Relaxed crystal structures

NiVSiO5 (Cc), relaxed in r2SCAN+U:
{"group": "Cc", "cell": {"a": 7.461, "b": 7.501, "c": 7.325, "beta": 120.45}, "sites": [["V", "4a", 0, 0.9894, 0.025], ["Ni", "4a", 0.2391, 0.2445, -0.0134], ["Si", "4a", -0.0023, 0.3731, 0.2436], ["O", "4a", 0.0021, 0.9034, 0.2444], ["O", "4a", 0.6975, 0.9953, 0.8631], ["O", "4a", 0.2944, 0.9986, 0.621], ["O", "4a", 0.9599, 0.7525, 0.9016], ["O", "4a", 0.0309, 0.7565, 0.5848]]}

CrVSiO5 (C2/c), relaxed in r2SCAN+U:
{"group": "C2/c", "cell": {"a": 7.568, "b": 7.545, "c": 7.256, "beta": 121.74}, "sites": [["V", "4a", 0, 0, 0], ["Cr", "4c", 0.25, 0.25, 0], ["Si", "4e", 0, 0.3748, 0.25], ["O", "4e", 0, 0.8686, 0.25], ["O", "8f", 0.6982, 0.9987, 0.898], ["O", "8f", 0.9381, 0.7541, 0.8863]]}

MnVSiO5 (Cc), relaxed in r2SCAN+U:
{"group": "Cc", "cell": {"a": 6.328, "b": 8.416, "c": 7.03, "beta": 113.68}, "sites": [["Mn", "4a", 0, 0.1634, 0.25], ["V", "4a", 0.4987, 0.0108, 0.4947], ["Si", "4a", -0.0026, 0.1841, 0.7194], ["O", "4a", 0.502, 0.0838, 0.7199], ["O", "4a", 0.1773, 0.0614, 0.8843], ["O", "4a", 0.818, 0.065, 0.5479], ["O", "4a", 0.3715, 0.2033, 0.3313], ["O", "4a", 0.6233, 0.2055, 0.1027]]}

MnVSiO5 (Cc), relaxed in r2SCAN+U:
{"group": "Cc", "cell": {"a": 7.558, "b": 7.68, "c": 7.377, "beta": 121.01}, "sites": [["V", "4a", 0, 0.9918, 0.025], ["Mn", "4a", 0.2363, 0.246, 0.9869], ["Si", "4a", 0.9979, 0.3672, 0.2492], ["O", "4a", 0.0025, 0.9166, 0.2493], ["O", "4a", 0.6974, 1.0033, 0.8604], ["O", "4a", 0.297, 1.0047, 0.636], ["O", "4a", 0.9709, 0.7567, 0.9126], ["O", "4a", 0.0206, 0.7595, 0.5848]]}

NaV2SiO6 (C2), relaxed in r2SCAN+U:
{"group": "C2", "cell": {"a": 10.137, "b": 8.792, "c": 5.4, "beta": 108.05}, "sites": [["Na", "2a", 0, 0.301, 0], ["Na", "2b", 0, 0.6649, 0.5], ["V", "2a", 0, 0.8946, 0], ["V", "2b", 0, 0.0629, 0.5], ["Si", "4c", 0.2841, 0.0747, 0.943], ["V", "4c", 0.2804, 0.8698, 0.4203], ["O", "4c", 0.1154, 0.0609, 0.8891], ["O", "4c", 0.3286, 0.2541, -0.0468], ["O", "4c", 0.3397, -0.0099, 0.7286], ["O", "4c", 0.0943, 0.897, 0.38], ["O", "4c", 0.3717, 0.712, 0.5555], ["O", "4c", 0.3569, 0.9979, 0.229]]}

NaGeVSiO6 (C2), relaxed in r2SCAN+U:
{"group": "C2", "cell": {"a": 9.823, "b": 8.765, "c": 5.406, "beta": 106.44}, "sites": [["Na", "2a", 0, 0.301, 0], ["Na", "2b", 0, 0.6917, 0.5], ["V", "2a", 0, 0.9039, 0], ["V", "2b", 0, 0.0881, 0.5], ["Si", "4c", 0.2912, 0.0914, 0.9868], ["Ge", "4c", 0.2897, 0.9039, 0.4859], ["O", "4c", 0.1183, 0.0781, 0.8953], ["O", "4c", 0.3593, 0.2585, 0.0531], ["O", "4c", 0.3556, 0.017, 0.765], ["O", "4c", 0.1054, 0.9117, 0.3888], ["O", "4c", 0.368, 0.73, 0.5786], ["O", "4c", 0.3572, 0.9889, 0.2504]]}

KV2SiO6 (Cc), relaxed in r2SCAN+U:
{"group": "Cc", "cell": {"a": 10.284, "b": 9.176, "c": 5.381, "beta": 104.75}, "sites": [["K", "4a", 0, 0.3161, 0.25], ["V", "4a", 0.0009, 0.9118, 0.2772], ["V", "4a", 0.2791, 0.8869, 0.6365], ["Si", "4a", 0.7276, 0.0863, 0.3296], ["O", "4a", 0.0996, 0.9367, 0.6267], ["O", "4a", 0.367, 0.7328, 0.7869], ["O", "4a", 0.3443, 0.992, 0.4297], ["O", "4a", 0.89, 0.0743, 0.391], ["O", "4a", 0.6703, 0.2515, 0.3185], ["O", "4a", 0.6701, 0.9951, 0.5476]]}

NaV2SiO6 (Cc), relaxed in r2SCAN+U:
{"group": "Cc", "cell": {"a": 10.198, "b": 8.849, "c": 5.301, "beta": 107.78}, "sites": [["Na", "4a", 0, 0.3134, 0.25], ["V", "4a", 0.0158, 0.9136, 0.2879], ["V", "4a", 0.2987, 0.8866, 0.6559], ["Si", "4a", 0.7355, 0.0891, 0.3007], ["O", "4a", 0.1169, 0.9275, 0.6563], ["O", "4a", 0.3773, 0.7261, 0.8226], ["O", "4a", 0.3752, -0.0178, 0.4465], ["O", "4a", 0.903, 0.0879, 0.3878], ["O", "4a", 0.6767, 0.2575, 0.3097], ["O", "4a", 0.6778, 0.9791, 0.4972]]}

CaV2SiO6 (Cc), relaxed in r2SCAN+U:
{"group": "Cc", "cell": {"a": 10.389, "b": 8.807, "c": 5.351, "beta": 108.58}, "sites": [["Ca", "4a", 0, 0.3172, 0.25], ["V", "4a", 0.0189, 0.9143, 0.2947], ["V", "4a", 0.2987, 0.888, 0.6621], ["Si", "4a", 0.7417, 0.0919, 0.3011], ["O", "4a", 0.1174, 0.9191, 0.6724], ["O", "4a", 0.3837, 0.7202, 0.8338], ["O", "4a", 0.3954, 0.9816, 0.466], ["O", "4a", 0.9061, 0.095, 0.3873], ["O", "4a", 0.6732, 0.2564, 0.286], ["O", "4a", 0.6857, 0.9834, 0.4998]]}
